Relaxed structures from a DFT study of RuF4 adsorbed on Al-terminated RuAl(100) precovered with 7.4 C per nm²

They can include metastable forms and reference structures, such as a clean host or a free molecule. Learned potentials proposed many of the starting structures, and made any amorphous part.

A slab (Al48C8F4Ru37), relaxed in rev-vdW-DF2 with the first 48 atoms held:
97
Lattice="10.7907 0 0 -4.1503 9.9606 0 0 0 25" pbc="T T F"
Al 0 0 6
Al 4.15 0.83 6
Al 8.3 1.66 6
Al 1.66 2.49 6
Al 5.81 3.32 6
Al -0.83 4.15 6
Al 3.32 4.98 6
Al 7.471 5.81 6
Al 0.83 6.64 6
Al 4.98 7.471 6
Al -1.66 8.3 6
Al 2.49 9.131 6
Ru 2.075 0.415 7.496
Ru 6.225 1.245 7.496
Ru -0.415 2.075 7.496
Ru 3.735 2.905 7.496
Ru 7.886 3.735 7.496
Ru 1.245 4.565 7.496
Ru 5.395 5.395 7.496
Ru -1.245 6.225 7.496
Ru 2.905 7.056 7.496
Ru 7.055 7.886 7.496
Ru 0.415 8.716 7.496
Ru 4.565 9.546 7.496
Al 0 0 8.993
Al 4.15 0.83 8.993
Al 8.3 1.66 8.993
Al 1.66 2.49 8.993
Al 5.81 3.32 8.993
Al -0.83 4.15 8.993
Al 3.32 4.98 8.993
Al 7.471 5.81 8.993
Al 0.83 6.64 8.993
Al 4.98 7.471 8.993
Al -1.66 8.3 8.993
Al 2.49 9.131 8.993
Ru 2.075 0.415 10.489
Ru 6.225 1.245 10.489
Ru -0.415 2.075 10.489
Ru 3.735 2.905 10.489
Ru 7.886 3.735 10.489
Ru 1.245 4.565 10.489
Ru 5.395 5.395 10.489
Ru -1.245 6.225 10.489
Ru 2.905 7.056 10.489
Ru 7.055 7.886 10.489
Ru 0.415 8.716 10.489
Ru 4.565 9.546 10.489
Al 5.788 3.334 11.772
Al 4.143 0.826 11.921
Al 1.653 2.552 11.897
Al 4.993 7.441 11.938
Al 2.502 9.131 11.937
Al 0.006 0.011 11.97
Al 8.328 1.624 11.998
Al -0.858 4.17 12.003
Al 3.312 4.939 11.986
Al 7.489 5.792 11.994
Al 0.813 6.602 11.989
Al -1.651 8.361 12.002
Ru 2.947 7.032 13.36
Ru 2.095 0.657 13.464
Ru 3.769 2.857 13.534
Ru 1.23 4.483 13.543
Ru 5.406 5.3 13.532
Ru 6.979 7.931 13.529
Ru 0.497 8.796 13.517
Ru 6.168 1.266 13.578
Ru -0.383 2.042 13.632
Ru 7.785 3.644 13.581
Ru -1.253 6.331 13.618
Ru 4.573 9.415 13.658
C 5.794 3.265 13.816
Al -1.614 8.507 14.82
Al -0.86 4.285 14.913
Al 0.943 6.597 14.885
C 5.904 8.75 14.929
C 5.331 0.067 14.985
Al 8.156 1.516 15.023
Al 7.552 5.879 14.96
Al 3.09 4.98 15.113
Al 2.645 8.782 15.17
Al 4.756 7.092 15.398
C -0.552 1.852 15.454
Al 1.712 2.584 15.454
C 2.097 0.37 15.613
Al 3.875 1.161 15.607
C 2.774 6.889 15.721
C 3.631 3.12 15.771
Al 5.458 3.783 15.803
C 5.906 5.625 15.913
Al -3.868 9.936 16.073
F -1.179 4.216 16.703
F 7.907 1.659 16.826
Ru -0.853 2.235 17.204
F 1.118 2.837 17.209
F 10.441 0.221 17.721

A slab (Al48C8F4Ru37), relaxed in rev-vdW-DF2 with the first 48 atoms held:
97
Lattice="10.7907 0 0 -4.1503 9.9606 0 0 0 25" pbc="T T F"
Al 0 0 6
Al 4.15 0.83 6
Al 8.3 1.66 6
Al 1.66 2.49 6
Al 5.81 3.32 6
Al -0.83 4.15 6
Al 3.32 4.98 6
Al 7.471 5.81 6
Al 0.83 6.64 6
Al 4.98 7.471 6
Al -1.66 8.3 6
Al 2.49 9.131 6
Ru 2.075 0.415 7.496
Ru 6.225 1.245 7.496
Ru -0.415 2.075 7.496
Ru 3.735 2.905 7.496
Ru 7.886 3.735 7.496
Ru 1.245 4.565 7.496
Ru 5.395 5.395 7.496
Ru -1.245 6.225 7.496
Ru 2.905 7.056 7.496
Ru 7.055 7.886 7.496
Ru 0.415 8.716 7.496
Ru 4.565 9.546 7.496
Al 0 0 8.993
Al 4.15 0.83 8.993
Al 8.3 1.66 8.993
Al 1.66 2.49 8.993
Al 5.81 3.32 8.993
Al -0.83 4.15 8.993
Al 3.32 4.98 8.993
Al 7.471 5.81 8.993
Al 0.83 6.64 8.993
Al 4.98 7.471 8.993
Al -1.66 8.3 8.993
Al 2.49 9.131 8.993
Ru 2.075 0.415 10.489
Ru 6.225 1.245 10.489
Ru -0.415 2.075 10.489
Ru 3.735 2.905 10.489
Ru 7.886 3.735 10.489
Ru 1.245 4.565 10.489
Ru 5.395 5.395 10.489
Ru -1.245 6.225 10.489
Ru 2.905 7.056 10.489
Ru 7.055 7.886 10.489
Ru 0.415 8.716 10.489
Ru 4.565 9.546 10.489
Al 1.648 2.531 11.934
Al 3.278 4.976 11.934
Al 4.183 0.877 11.968
Al 8.31 1.611 11.987
Al 5.78 3.272 11.968
Al -0.841 4.166 11.961
Al 7.466 5.791 11.975
Al 0.811 6.645 11.961
Al 4.986 7.478 12.003
Al -1.644 8.313 11.976
Al 2.539 9.14 11.987
Al 6.636 9.952 12.003
Ru -0.439 2.075 13.405
Ru 1.221 4.581 13.433
Ru 2.896 7.077 13.405
Ru 2.106 0.532 13.488
Ru 3.674 2.945 13.5
Ru 7.809 3.666 13.515
Ru 5.299 5.322 13.488
Ru 7.088 7.863 13.546
Ru 0.449 8.813 13.515
Ru -1.278 6.247 13.575
Ru 6.269 1.215 13.662
Ru 4.802 9.387 14.078
Al -0.815 4.186 14.889
Al 7.432 5.747 14.934
Al 0.803 6.612 14.889
Al -1.617 8.36 14.935
C 5.11 0.128 14.971
C 6.827 2.704 14.97
Al 8.534 1.702 15.111
Al 2.541 8.899 15.111
Al 1.454 2.731 15.157
Al 3.019 5.077 15.157
C 6.17 8.475 15.172
C 1.855 0.538 15.372
C 5.197 5.551 15.372
Al 3.681 1.24 15.613
Al 5.252 3.595 15.614
C -0.489 2.457 15.747
C 3.349 3.163 15.738
C 2.524 6.977 15.747
Al -0.027 0.57 15.918
Al 4.444 7.275 15.919
F 7.519 5.978 16.702
F -1.796 8.191 16.703
Ru 6.884 7.999 16.91
F 4.946 7.655 17.58
F 6.456 9.921 17.579

A slab (Al48C8Ru36), relaxed in rev-vdW-DF2 with the first 48 atoms held:
92
Lattice="10.7907 0 0 -4.1503 9.9606 0 0 0 25" pbc="T T F"
Al 0 0 6
Al 4.15 0.83 6
Al 8.3 1.66 6
Al 1.66 2.49 6
Al 5.81 3.32 6
Al -0.83 4.15 6
Al 3.32 4.98 6
Al 7.471 5.81 6
Al 0.83 6.64 6
Al 4.98 7.471 6
Al -1.66 8.3 6
Al 2.49 9.131 6
Ru 2.075 0.415 7.496
Ru 6.225 1.245 7.496
Ru -0.415 2.075 7.496
Ru 3.735 2.905 7.496
Ru 7.886 3.735 7.496
Ru 1.245 4.565 7.496
Ru 5.395 5.395 7.496
Ru -1.245 6.225 7.496
Ru 2.905 7.056 7.496
Ru 7.055 7.886 7.496
Ru 0.415 8.716 7.496
Ru 4.565 9.546 7.496
Al 0 0 8.993
Al 4.15 0.83 8.993
Al 8.3 1.66 8.993
Al 1.66 2.49 8.993
Al 5.81 3.32 8.993
Al -0.83 4.15 8.993
Al 3.32 4.98 8.993
Al 7.471 5.81 8.993
Al 0.83 6.64 8.993
Al 4.98 7.471 8.993
Al -1.66 8.3 8.993
Al 2.49 9.131 8.993
Ru 2.075 0.415 10.489
Ru 6.225 1.245 10.489
Ru -0.415 2.075 10.489
Ru 3.735 2.905 10.489
Ru 7.886 3.735 10.489
Ru 1.245 4.565 10.489
Ru 5.395 5.395 10.489
Ru -1.245 6.225 10.489
Ru 2.905 7.056 10.489
Ru 7.055 7.886 10.489
Ru 0.415 8.716 10.489
Ru 4.565 9.546 10.489
Al 5.776 3.327 11.79
Al 4.157 0.825 11.948
Al 1.674 2.535 11.895
Al -4.129 9.92 11.949
Al 8.298 1.656 11.955
Al -0.867 4.187 11.976
Al 3.325 4.942 11.975
Al 7.47 5.817 12.009
Al 0.799 6.637 11.978
Al 4.992 7.442 11.959
Al -1.661 8.317 12.033
Al 2.499 9.151 11.972
Ru -0.378 2.043 13.331
Ru 1.223 4.544 13.449
Ru 2.932 7.043 13.359
Ru 2.07 0.577 13.509
Ru 3.733 2.827 13.53
Ru 7.77 3.67 13.502
Ru 5.364 5.275 13.591
Ru 6.913 7.901 13.613
Ru 0.486 8.81 13.568
Ru 4.592 9.536 13.633
Ru -1.264 6.234 13.677
Ru 6.208 1.261 13.81
C 5.774 3.251 13.835
Al -0.831 4.069 14.881
Al 0.928 6.589 14.904
Al -1.623 8.302 14.903
C 5.207 0.063 15.049
Al 8.508 1.759 14.951
Al 7.522 5.759 15.021
C 5.7 8.643 14.97
Al 3.043 4.987 15.071
Al 2.657 8.82 15.113
Al 1.478 2.707 15.196
Al 0.071 0.369 15.385
C 1.996 0.12 15.538
Al 3.677 1.129 15.624
Al 4.763 6.991 15.597
C -0.463 2.258 15.684
C 2.765 6.922 15.707
C 3.385 3.085 15.804
Al 5.272 3.643 15.816
C 5.866 5.449 15.976
